Relaxed structures: amorphous SiO2/HfO2 with an oxide layer of 50% Pr and 50% Ta

Each slab has the added oxide between SiO2 below and HfO2 above. Learned potentials melted, quenched and relaxed it. DFT then relaxed only its middle, for up to 12 steps.

A slab (Hf24O112Pr4Si24Ta4), relaxed in r2SCAN:
168
Lattice="10.5 0 0 0 10.5 0 0 0 30" pbc="T T F"
O 6.755 5.609 5.495
O 3.919 6.022 5.485
O 9.316 6.219 5.502
O 10.026 8.776 5.501
O 8.464 3.611 5.669
O 1.366 6.71 5.668
O 8.96 0.891 5.884
Si 8.218 5.173 6.068
Si 10.4 7.28 6.069
O 2.693 2.35 6.182
O 5.055 3.831 6.236
Si 5.292 5.45 6.168
O 0.951 0.298 6.349
Si 9.948 10.167 6.352
Si 2.692 6.386 6.519
Si 8.991 2.382 6.588
O 4.995 1.237 6.876
Si 1.38 1.749 6.947
Si 4.161 2.634 6.854
O 0.071 2.704 6.861
O 3.12 7.67 7.413
O 5.401 6.365 7.535
O 5.299 9.043 7.488
O 2.547 5.173 7.612
O 8.339 5.241 7.687
O 10.437 7.407 7.7
O 9.418 9.768 7.85
O 8.08 2.36 7.942
Si 5.199 0.071 8.002
Si 4.609 7.704 8.07
O 3.86 3.095 8.376
O 1.715 1.569 8.511
O 6.625 0.3 8.71
Si 9.597 8.398 8.7
Si 3.162 4.442 8.94
O 3.906 0.121 8.981
O 8.208 7.57 8.969
Si 8.342 5.941 9.128
Si 7.494 1.548 9.239
Si 2.865 1.181 9.64
O 4.349 5.188 9.718
O 4.429 7.714 9.703
O 7.085 5.315 9.911
O 9.647 5.672 10.045
O 6.371 2.307 10.132
O 1.996 4.242 10.053
O 10.374 8.677 10.081
O 8.669 1.16 10.264
O 3.794 2.201 10.564
O 1.962 0.46 10.748
Si 4.308 6.458 10.74
Si 5.243 2.56 11.242
Si 6.701 5.248 11.484
Si 2.027 4.766 11.613
O 2.911 6.18 11.579
Si 9.657 5.751 11.67
O 5.63 6.48 11.7
Si 10.13 8.748 11.694
O 5.754 3.988 11.819
Si 8.852 0.847 11.87
O 8.859 9.701 11.998
O 0.468 4.892 12.085
Si 1.286 0.48 12.198
O 10.393 1.313 12.233
O 8.174 5.288 12.226
O 9.864 7.254 12.23
O 0.92 9.404 12.453
O 2.74 3.675 12.572
O 4.857 1.876 12.72
O 7.759 1.504 12.802
O 2.312 1.136 13.274
Si 3.372 2.387 13.35
O 1.387 5.81 14.411
Pr 6.524 1.789 14.714
O 6.782 4.138 14.676
O 3.739 2.755 14.848
O 0.337 8.326 15.329
O 3.649 7.787 15.414
O 4.626 0.117 15.489
Ta 1.767 7.222 15.458
O 8.461 0.356 15.697
Pr 0.108 4.501 15.937
O 8.754 5.821 16.151
O 0.812 2.183 16.337
O 8.73 3.044 16.353
Ta 7.19 4.617 16.374
Ta 4.475 9.073 16.535
Pr 8.806 8.415 16.596
Pr 3.281 1.604 16.744
Ta 9.632 1.36 16.762
O 6.099 2.944 16.948
O 6.133 6.085 16.929
O 1.306 6.249 16.988
O 6.328 9.353 16.978
O 2.938 9.781 17.323
O 10.311 10.125 17.417
O 7.496 4.528 18.592
O 4.836 8.105 18.623
O 4.738 1.139 18.679
O 9.764 1.764 18.67
O 2.241 4.384 18.749
O 10.234 4.538 18.717
O 10.153 7.844 18.686
O 7.509 8.015 18.745
O 7.337 0.963 18.777
O 1.943 1.137 18.834
O 4.996 4.532 18.933
O 2.163 7.911 18.863
Hf 1.13 9.622 18.914
Hf 6.209 2.768 18.991
Hf 6.223 6.252 18.98
Hf 1.073 6.2 19.104
Hf 6.322 9.729 19.078
Hf 0.984 2.868 19.293
Hf 8.833 4.533 20.248
Hf 3.552 1.035 20.347
Hf 8.757 1.053 20.326
Hf 3.623 4.489 20.349
Hf 3.618 8.01 20.309
Hf 8.897 7.976 20.29
O 7.7 2.823 20.492
O 7.735 6.239 20.465
O 2.526 9.775 20.491
O 10.302 9.878 20.526
O 2.508 6.204 20.573
O 7.771 9.734 20.557
O 2.457 2.777 20.705
O 5.034 6.4 20.715
O 5.041 9.793 20.71
O 4.998 2.712 20.753
O 10.234 2.835 20.841
O 10.276 6.264 20.75
O 3.886 1.042 22.425
O 9.137 1.047 22.422
O 3.89 4.543 22.425
O 9.14 4.548 22.424
O 3.892 8.048 22.428
O 9.144 8.04 22.425
O 1.161 1.041 22.618
O 6.411 1.043 22.622
O 1.165 4.543 22.62
O 6.415 4.543 22.619
O 1.17 8.041 22.619
O 6.417 8.041 22.621
Hf 0.048 2.792 22.906
Hf 5.297 2.793 22.909
Hf 0.05 6.293 22.909
Hf 5.301 6.292 22.909
Hf 0.05 9.79 22.905
Hf 5.298 9.791 22.91
Hf 2.633 1.041 24.007
Hf 7.882 1.043 24.007
Hf 2.633 4.54 24.009
Hf 7.884 4.543 24.008
Hf 2.636 8.041 24.01
Hf 7.886 8.041 24.009
O 1.484 2.79 24.435
O 3.924 2.792 24.377
O 6.734 2.794 24.436
O 9.175 2.795 24.375
O 1.486 6.292 24.439
O 3.927 6.29 24.378
O 6.737 6.292 24.438
O 9.178 6.292 24.381
O 1.485 9.79 24.434
O 3.927 9.793 24.383
O 6.736 9.791 24.436
O 9.176 9.794 24.373

A slab (Hf24O112Pr4Si24Ta4), relaxed in r2SCAN:
168
Lattice="10.5 0 0 0 10.5 0 0 0 30" pbc="T T F"
O 10.09 9.16 5.432
O 9.346 1.275 5.516
O 10.116 6.56 5.501
O 9.196 4.045 5.647
O 2.081 8.043 5.741
Si 0.441 7.893 6.013
O 7.469 5.895 6.182
Si 9.2 10.285 6.207
Si 9.087 5.543 6.293
O 4.703 9.292 6.331
O 7.614 9.796 6.304
Si 9.341 2.633 6.436
O 5.853 1.203 6.498
O 4.55 5.86 6.488
Si 3.198 8.731 6.813
Si 6.062 10.117 6.843
O 5.995 3.833 6.959
Si 6.083 5.442 6.955
O 0.166 2.857 7.339
Si 6.465 2.39 7.441
O 8.076 2.392 7.416
O 2.293 9.936 7.408
O 10.027 10.475 7.613
Si 3.392 6.002 7.689
O 0.282 7.858 7.654
O 1.754 5.787 7.756
O 9.614 5.577 7.869
O 3.493 7.612 7.966
Si 1.002 10.329 8.307
O 6.267 6.156 8.398
Si 0.398 6.431 8.465
O 6.15 9.936 8.46
O 3.85 4.76 8.659
O 1.461 1.271 8.888
Si 0.568 2.601 8.881
O 6.029 2.026 8.959
O 1.472 3.775 9.428
Si 6.359 0.571 9.596
O 0.834 9.527 9.735
O 9.739 2.484 9.781
Si 2.982 4.114 9.986
Si 6.68 6.191 9.977
O 0.33 6.656 10.015
O 7.899 0.512 10.084
O 8.13 6.96 10.102
O 3.667 2.662 10.383
O 6.807 4.649 10.526
O 5.353 0.547 10.835
Si 8.922 1.54 10.793
O 5.686 7.02 10.95
Si 9.526 7.033 10.895
O 2.649 4.947 11.281
Si 0.325 9.716 11.257
Si 4.507 1.803 11.458
O 10.016 0.604 11.552
O 9.829 8.464 11.574
O 8.133 2.604 11.724
Si 6.918 3.687 11.838
O 3.972 8.791 11.805
O 9.564 5.772 11.932
O 5.564 2.855 12.152
Si 4.978 7.603 12.307
O 1.523 9.678 12.365
O 3.534 0.944 12.465
Si 3.142 9.858 12.704
Pr 1.062 4.298 12.998
O 7.347 4.705 13.067
O 4.257 6.4 13.088
Si 8.649 5.734 13.281
O 5.966 8.213 13.445
O 8.274 7.238 13.617
O 2.968 4.26 14.059
O 1.762 6.578 14.062
Si 3.216 5.83 14.181
O 3.27 9.41 14.236
O 9.56 5.003 14.355
O 7.479 1.928 14.613
O 0.498 2.568 14.612
Ta 7.064 7.933 15.029
Pr 1.127 8.617 15.13
O 6.727 9.841 15.34
O 6.604 6.089 15.421
O 9.633 0.044 15.598
Pr 7.864 4.014 15.638
O 3.829 6.049 15.691
O 1.89 0.354 15.842
Ta 7.773 0.799 15.959
Ta 0.417 1.441 16.015
O 8.706 7.893 16.114
Pr 4.194 10.068 16.335
O 5.697 7.991 16.655
O 2.626 8.39 16.748
O 9.019 2.202 16.834
O 5.806 4.146 16.878
Ta 5.234 5.962 16.864
O 6.439 1.393 17.195
O 9.195 4.982 17.371
O 0.888 2.163 17.769
Hf 9.08 6.88 17.82
O 6.985 6.361 18.268
O 0.548 7.023 18.311
O 3.902 1.575 18.405
O 4.286 6.73 18.425
O 0.884 9.73 18.455
Hf 5.652 2.813 18.572
Hf 9.539 3.205 18.618
O 3.961 4.153 18.599
O 7.514 9.254 18.623
Hf 2.195 8.224 18.698
O 4.198 9.369 18.652
O 7.538 3.581 18.863
O 0.762 4.306 18.859
Hf 2.363 2.946 18.997
Hf 5.884 8.11 19.002
O 9.324 1.359 19.617
O 9.079 6.578 19.898
O 5.958 1.312 19.973
Hf 0.504 0.149 20.113
Hf 7.68 0.07 20.107
Hf 4.066 0.282 20.105
Hf 7.434 5.273 20.121
Hf 4.051 5.516 20.177
Hf 0.482 5.737 20.174
O 2.31 6.691 20.178
O 2.184 1.43 20.284
O 5.689 4.088 20.518
O 5.834 6.661 20.474
O 9.349 4.169 20.574
O 2.361 9.392 20.56
O 5.832 9.392 20.634
O 2.443 4.147 20.673
O 9.372 9.497 20.67
O 0.568 5.303 22.248
O 4.084 5.3 22.25
O 0.573 0.055 22.251
O 4.085 0.05 22.255
O 7.585 0.055 22.253
O 7.572 5.305 22.251
O 0.574 2.779 22.442
O 4.076 2.774 22.439
O 7.574 2.778 22.444
O 0.579 8.03 22.437
O 4.081 8.027 22.443
O 7.58 8.028 22.448
Hf 2.325 3.893 22.729
Hf 5.825 3.897 22.734
Hf 9.323 3.898 22.732
Hf 2.33 9.146 22.734
Hf 5.832 9.145 22.737
Hf 9.329 9.15 22.735
Hf 0.574 1.313 23.833
Hf 4.077 1.312 23.834
Hf 7.577 1.312 23.834
Hf 0.576 6.563 23.828
Hf 4.079 6.559 23.831
Hf 7.578 6.56 23.835
O 2.327 0.021 24.202
O 5.833 0.022 24.206
O 9.33 0.021 24.208
O 2.326 5.27 24.194
O 5.827 5.27 24.207
O 9.323 5.271 24.203
O 2.326 2.462 24.259
O 5.823 2.463 24.263
O 9.324 2.464 24.261
O 2.327 7.71 24.259
O 5.827 7.712 24.265
O 9.332 7.713 24.261

A slab (Hf24O112Pr4Si24Ta4), relaxed in r2SCAN:
168
Lattice="10.5 0 0 0 10.5 0 0 0 30" pbc="T T F"
O 8.869 8.301 5.435
O 10.175 5.834 5.556
O 0.759 0.532 5.692
O 0.396 3.266 5.738
O 6.502 7.397 5.682
O 6.655 10.052 5.685
O 6.299 2.237 5.821
O 8.28 4 5.836
O 0.887 8.255 5.997
Si 10.03 7.358 6.123
Si 7.415 8.677 6.079
Si 9.808 4.388 6.231
O 5.803 4.938 6.234
Si 6.811 3.659 6.428
Si 0.844 1.93 6.543
Si 6.358 0.833 6.666
Si 0.954 9.727 6.678
Si 6.037 6.415 6.877
O 2.39 1.992 7.106
O 2.43 9.941 7.346
O 4.859 0.7 7.382
O 4.779 7.23 7.519
O 7.738 0.859 7.565
O 10.222 1.77 7.742
O 9.678 7.114 7.686
O 7.6 8.695 7.721
O 10.159 9.803 7.7
Si 3.263 0.778 7.816
O 9.866 4.404 7.845
O 6.827 3.411 8.024
O 7.197 6.24 8.036
Si 9.21 0.554 8.212
Si 8.287 7.394 8.454
O 2.878 5.903 8.586
O 1.645 3.685 8.843
O 4.265 3.652 8.843
Si 3.914 7.117 8.862
Si 0.118 4.034 9.191
Si 5.826 3.34 9.307
Si 2.959 4.454 9.28
O 2.987 8.387 9.3
O 3.141 0.931 9.424
O 9.011 0.342 9.799
O 5.973 1.814 9.787
O 8.506 7.577 10.03
O 10.195 2.785 10.144
O 10.493 5.334 10.156
O 4.631 6.71 10.302
O 0.503 8.468 10.434
O 6.213 4.372 10.49
Si 2.103 8.488 10.659
O 5.773 9.69 10.656
O 2.976 4.682 10.888
Si 5.887 0.734 10.99
Si 3.018 0.876 11.034
Si 9.628 7.98 11.142
Si 8.785 0.356 11.4
Si 3.588 6.045 11.486
O 2.468 9.876 11.451
O 1.883 1.91 11.565
Si 0.37 2.503 11.598
O 8.501 4.44 11.647
O 2.469 7.235 11.61
O 4.453 1.176 11.74
Si 9.934 5.155 11.685
O 7.337 0.953 11.792
Si 6.939 4.718 11.916
O 9.02 9.296 11.931
O 9.979 1.223 12.143
O 9.881 6.727 12.154
O 0.337 3.95 12.362
Pr 5.748 8.152 12.406
O 6.931 6.242 12.501
O 4.372 5.95 12.822
O 6.267 3.936 13.144
O 6.164 9.897 13.868
O 2.498 3.65 14.082
Pr 0.866 10.412 14.169
Ta 5.816 5.49 14.422
O 2.975 0.665 14.541
O 2.007 8.447 14.647
O 8.906 0.428 14.737
O 5.273 7.338 14.702
O 0.262 2.291 14.857
O 0.46 5.589 14.895
Hf 3.815 2.434 15.026
Ta 7.029 0.404 15.199
Ta 1.243 4.003 15.402
O 4.96 4.209 15.512
O 7.282 5.477 15.495
O 5.406 1.334 15.566
Pr 4.169 9.314 15.588
Hf 1.481 7.123 16.017
O 7.789 2.119 16.199
Ta 9.653 1.577 16.305
O 0.278 0.073 16.439
O 2.335 5.255 16.517
O 6.943 9.665 16.545
O 2.719 2.809 16.586
O 10.484 7.891 16.942
O 10.38 3.276 17.069
O 2.911 8.063 17.192
Pr 6.837 4.134 17.315
O 4.701 10.16 17.844
O 8.952 0.51 18.121
Hf 2.967 4.101 18.248
Hf 10.146 9.257 18.317
O 4.824 4.93 18.439
O 8.576 5.498 18.4
Hf 6.543 9.549 18.593
O 1.499 10.076 18.646
O 1.224 5.033 18.71
Hf 9.894 4.013 18.937
O 8.191 8.388 18.903
Hf 3.331 9.18 18.897
O 8.088 2.967 19.029
O 2.581 2.481 19.241
O 5.392 8.065 19.23
O 10.487 7.715 19.715
Hf 8.617 1.298 20.03
Hf 4.839 6.273 20.024
Hf 8.528 6.691 19.97
O 3.049 7.531 20.002
Hf 1.522 1.071 20.075
O 10.399 2.452 20.073
O 6.923 0.13 20.219
Hf 1.419 6.407 20.159
O 3.167 5.099 20.492
O 6.736 5.722 20.466
O 3.132 10.394 20.549
O 10.141 10.435 20.468
O 10.054 5.3 20.582
O 1.432 1.198 22.167
O 4.936 1.193 22.166
O 8.44 1.197 22.171
O 1.436 6.449 22.179
O 4.938 6.444 22.176
O 8.443 6.446 22.175
O 1.439 3.921 22.375
O 4.935 3.917 22.364
O 8.44 3.92 22.37
O 1.44 9.168 22.367
O 4.941 9.166 22.361
O 8.444 9.169 22.364
Hf 3.19 10.284 22.646
Hf 6.692 10.284 22.65
Hf 3.188 5.035 22.662
Hf 6.688 5.035 22.656
Hf 10.19 5.038 22.663
Hf 10.191 10.288 22.653
Hf 1.437 2.446 23.757
Hf 4.936 2.446 23.752
Hf 8.438 2.449 23.757
Hf 1.44 7.702 23.762
Hf 4.941 7.7 23.756
Hf 8.442 7.7 23.757
O 3.186 1.153 24.118
O 6.687 1.153 24.123
O 10.188 1.155 24.127
O 3.19 6.407 24.133
O 6.693 6.404 24.127
O 10.189 6.408 24.137
O 3.189 3.595 24.189
O 6.684 3.595 24.18
O 10.187 3.597 24.189
O 3.193 8.849 24.18
O 6.691 8.847 24.178
O 10.191 8.851 24.184

A slab (Hf24O112Pr4Si24Ta4), relaxed in r2SCAN:
168
Lattice="10.5 0 0 0 10.5 0 0 0 30" pbc="T T F"
O 4.819 0.511 5.426
O 2.461 5.691 5.59
O 5.513 8.206 5.578
O 7.657 6.452 5.731
O 1.726 8.403 5.693
O 7.354 10.024 5.694
O 10.147 10.12 5.666
O 2.208 0.648 5.754
O 3.628 3.132 5.78
O 5.112 5.533 5.767
O 10.402 6.494 5.96
Si 5.764 9.775 6.021
Si 3.611 1.467 6.103
Si 3.704 4.766 6.193
Si 6.106 6.777 6.17
Si 1.471 6.856 6.228
Si 1.202 9.896 6.173
Si 8.765 9.824 6.511
Si 8.962 6.721 6.702
O 8.879 8.307 7.107
O 5.441 9.821 7.628
O 8.666 0.412 7.7
O 3.866 1.414 7.703
O 8.414 3.063 7.848
O 3.632 4.993 7.813
O 1.766 6.825 7.837
O 6.324 6.992 7.775
O 1.096 9.805 7.777
O 8.94 5.704 7.982
Si 5.03 0.634 8.52
Si 7.987 1.631 8.497
O 6.371 1.542 8.57
Si 3.048 6.274 8.658
Si 8.961 4.293 8.778
O 4.09 7.516 8.856
O 0.04 3.918 9.139
Si 5.683 7.369 9.224
Si 1.035 10.195 9.341
O 0.576 1.266 9.379
Si 0.852 2.752 9.934
O 2.436 3.06 9.867
O 7.809 4.357 9.929
O 4.602 0.557 10.019
O 6.193 8.673 10.035
O 0.13 9.058 10.033
O 8.434 1.421 10.066
O 4.904 3.882 10.066
O 2.783 5.654 10.162
O 5.975 6.166 10.276
O 2.337 10.079 10.259
Si 6.31 4.602 10.53
Si 3.393 4.119 10.627
Si 3.542 0.14 11.166
Si 8.211 0.523 11.412
O 8.62 9.438 11.377
O 0.382 2.961 11.458
Si 10.099 8.761 11.545
Si 5.921 9.311 11.524
O 6.612 0.301 11.681
O 4.314 9.343 11.802
O 6.411 4.02 12.028
O 10.287 7.206 11.969
O 3.318 1.262 12.242
O 3.196 4.268 12.224
O 9.104 1.232 12.569
Pr 2.031 6.316 12.642
O 6.449 8.389 12.727
O 0.267 9.585 12.763
Ta 10.148 2.824 13.152
O 7.778 5.859 13.287
Si 7.139 4.374 13.441
O 0.18 4.865 13.383
O 8.385 3.382 13.76
Pr 3.854 2.55 14.038
O 3.755 6.905 14.005
O 0.978 2.093 14.135
Ta 9.508 6.322 14.057
O 8.521 8.081 14.245
Si 7.01 8.716 14.19
O 5.938 4.171 14.514
Hf 9.812 9.756 14.527
O 7.558 10.241 14.467
O 0.453 7.546 14.696
O 5.931 8.285 15.291
O 1.075 10.039 15.394
O 9.523 1.093 15.544
O 5.547 1.535 15.641
O 9.164 5.581 15.666
Ta 4.283 7.311 15.726
O 2.861 1.422 15.78
Hf 7.48 1.162 15.973
O 3.769 3.962 16.133
O 0.602 3.527 16.203
O 2.394 6.512 16.249
Hf 0.997 1.437 16.3
O 7.682 3.123 16.34
Hf 1.325 8.324 16.47
O 3.424 8.831 16.548
Hf 5.803 4.127 16.558
O 9.538 8.96 16.659
O 5.211 6.059 16.766
Hf 9.342 4.081 17.117
Hf 2.141 4.652 17.114
Pr 4.138 0.723 17.441
O 7.475 10.406 17.537
O 7.438 5.08 17.904
Si 8.546 9.203 17.932
O 1.628 10.488 17.918
O 0.285 5.282 17.967
O 2.176 2.807 18.137
O 5.571 2.792 18.097
O 0.797 7.905 18.348
O 9.513 2.584 18.421
O 7.792 7.888 18.544
O 2.707 5.85 18.903
O 9.466 9.867 19.205
Ta 7.381 6.141 19.404
Hf 0.916 9.587 19.53
Hf 0.624 6.181 19.686
O 3.94 1.465 19.814
O 5.603 6.854 19.918
Hf 5.565 2.7 20.041
O 9.153 6.057 19.968
Hf 2.334 2.632 20.071
Pr 9.031 1.567 20.292
O 4.003 4.05 20.431
Hf 3.9 5.969 20.432
O 1.06 1.008 20.54
O 6.7 4.445 20.512
O 6.74 1.207 20.593
O 1.243 4.4 20.623
O 1.382 7.901 20.666
O 2.708 2.675 22.253
O 7.961 2.676 22.271
O 2.704 6.174 22.253
O 7.956 6.179 22.271
O 2.71 9.688 22.254
O 7.965 9.685 22.272
O 0.179 2.676 22.458
O 5.435 2.678 22.463
O 0.176 6.175 22.454
O 5.431 6.18 22.457
O 0.182 9.677 22.459
O 5.436 9.681 22.463
Hf 1.296 0.928 22.74
Hf 1.292 4.426 22.737
Hf 1.291 7.926 22.736
Hf 6.55 0.929 22.757
Hf 6.546 4.428 22.753
Hf 6.545 7.929 22.754
Hf 3.955 2.677 23.844
Hf 3.954 6.177 23.842
Hf 3.958 9.681 23.842
Hf 9.213 2.673 23.854
Hf 9.21 6.174 23.853
Hf 9.215 9.676 23.854
O 2.665 0.932 24.215
O 7.919 0.928 24.233
O 2.661 4.429 24.21
O 7.915 4.427 24.227
O 2.662 7.93 24.205
O 7.916 7.928 24.227
O 5.105 0.928 24.276
O 10.362 0.925 24.274
O 5.101 4.43 24.271
O 10.358 4.425 24.272
O 5.101 7.928 24.273
O 10.358 7.922 24.269

A slab (Hf24O112Pr4Si24Ta4), relaxed in r2SCAN:
168
Lattice="10.5 0 0 0 10.5 0 0 0 30" pbc="T T F"
O 3.666 2.724 5.542
O 3.032 5.545 5.466
O 1.016 7.548 5.5
O 10.329 9.98 5.691
O 8.821 7.913 5.767
O 4.324 0.111 5.927
O 6.169 8.656 5.891
O 1.853 0.997 6.073
O 6.963 6.157 6.13
Si 2.386 6.914 6.147
O 3.54 8.05 6.128
O 9.912 2.078 6.187
Si 3.625 4.202 6.232
Si 10.304 8.427 6.169
Si 3.38 1.358 6.394
Si 7.364 7.682 6.434
Si 0.332 0.782 6.509
Si 4.714 9.126 6.472
O 7.902 3.769 6.619
O 5.187 4.408 6.599
O 10.488 4.592 6.911
Si 6.7 4.818 6.976
Si 9.413 3.357 7.054
O 2.556 3.998 7.455
O 1.871 6.428 7.631
O 10.494 8.426 7.799
Si 1.29 4.928 7.867
O 3.558 1.579 8.001
O 7.48 7.823 8.034
O 0.295 0.471 8.113
O 4.841 9.188 8.073
O 9.469 2.91 8.615
O 6.757 5.049 8.588
Si 10.331 9.633 8.888
O 4.723 3.605 9.215
Si 3.624 2.391 9.376
O 0.778 4.72 9.379
Si 7.36 8.692 9.377
Si 4.812 10.175 9.429
O 8.802 9.533 9.494
O 6.455 10.07 9.644
O 1.981 2.551 9.795
Si 0.387 3.193 9.777
Si 6.219 4.011 9.773
O 4.495 1.17 10.061
O 7.116 2.743 10.121
O 0.754 9.588 10.206
O 3.801 9.335 10.344
O 6.78 7.637 10.425
Pr 8.178 1.001 11.114
O 5.922 4.892 11.072
O 10.251 2.982 11.274
Si 0.724 9.245 11.821
O 0.407 7.661 11.951
Si 6.376 7.907 11.999
Si 3.837 9.433 11.963
O 4.773 8.136 12.269
O 7.315 9.137 12.365
O 2.269 9.431 12.448
O 4.611 0.21 12.61
Si 5.812 5.18 12.635
O 10.162 10.123 12.623
O 0.429 5.172 12.68
O 6.689 6.544 12.812
Si 0.004 3.609 12.887
O 4.24 5.387 12.958
O 7.819 1.239 13.209
Si 0.595 6.688 13.238
O 6.447 3.997 13.521
O 1.187 2.793 13.61
O 9.124 3.587 13.771
O 2.138 7.019 13.789
Si 3.365 5.965 14.201
Si 4.841 0.396 14.251
O 10.044 7.08 14.402
Pr 8.362 9.336 14.411
Ta 7.389 2.631 14.452
O 5.589 9.469 14.642
O 5.781 1.632 14.707
O 3.368 0.651 14.815
O 2.501 4.759 14.781
O 4.383 6.737 15.173
O 7.141 6.952 15.429
Pr 2.032 9.491 15.394
O 8.516 1.069 15.534
Ta 1.865 3.091 15.486
O 0.964 1.263 15.883
Pr 8.917 5.594 15.927
Ta 5.649 8.002 16.02
O 7.513 3.557 16.209
O 10.328 9.426 16.314
O 0.459 3.898 16.415
O 3.422 3.086 16.474
O 3.876 8.892 16.57
O 7.164 9.188 16.588
Ta 9.853 0.771 16.716
O 5.62 7.519 17.945
O 9.406 2.135 18.017
O 5.522 2.292 18.202
O 5.516 4.804 18.228
O 8.994 4.793 18.243
O 9.052 7.524 18.155
O 1.926 7.602 18.245
O 1.907 10.1 18.238
O 9.085 10.181 18.328
O 1.921 2.328 18.357
Hf 7.122 3.553 18.353
O 2.056 4.837 18.391
Hf 3.752 3.452 18.469
Hf 0.371 3.605 18.622
Hf 0.252 8.705 18.641
Hf 3.675 8.858 18.587
Hf 7.292 8.86 18.578
O 5.49 9.97 18.573
Hf 1.992 0.947 19.835
Hf 5.546 0.996 19.813
O 7.385 2.127 19.819
Hf 5.521 6.122 19.772
Hf 2.05 6.209 19.813
Hf 8.972 6.173 19.8
Hf 9.071 1.008 19.914
O 3.842 7.318 19.91
O 3.778 2.061 19.994
O 7.223 7.323 19.964
O 0.221 7.314 20.092
O 0.237 2.142 20.172
O 7.246 4.785 20.188
O 0.225 4.833 20.256
O 3.818 4.802 20.25
O 0.261 10.032 20.265
O 3.626 10.068 20.279
O 7.379 10.104 20.277
O 2.01 0.705 21.94
O 5.517 0.707 21.935
O 9.02 0.701 21.944
O 2.006 5.952 21.94
O 5.515 5.952 21.936
O 9.011 5.951 21.94
O 2.01 3.428 22.128
O 5.513 3.43 22.129
O 9.011 3.423 22.129
O 2.014 8.68 22.131
O 5.518 8.682 22.12
O 9.02 8.677 22.131
Hf 0.259 4.546 22.422
Hf 3.761 4.548 22.422
Hf 7.264 4.548 22.423
Hf 0.267 9.8 22.429
Hf 3.767 9.799 22.418
Hf 7.271 9.799 22.418
Hf 2.012 1.963 23.521
Hf 5.514 1.964 23.518
Hf 9.012 1.963 23.524
Hf 2.011 7.214 23.52
Hf 5.514 7.217 23.513
Hf 9.013 7.212 23.522
O 0.267 0.674 23.901
O 3.768 0.675 23.885
O 7.265 0.676 23.887
O 0.261 3.115 23.949
O 3.761 3.116 23.949
O 0.261 5.923 23.892
O 3.762 5.927 23.886
O 7.264 5.926 23.892
O 3.767 8.366 23.943
O 7.262 8.367 23.943
O 7.262 3.117 23.953
O 0.264 8.364 23.956
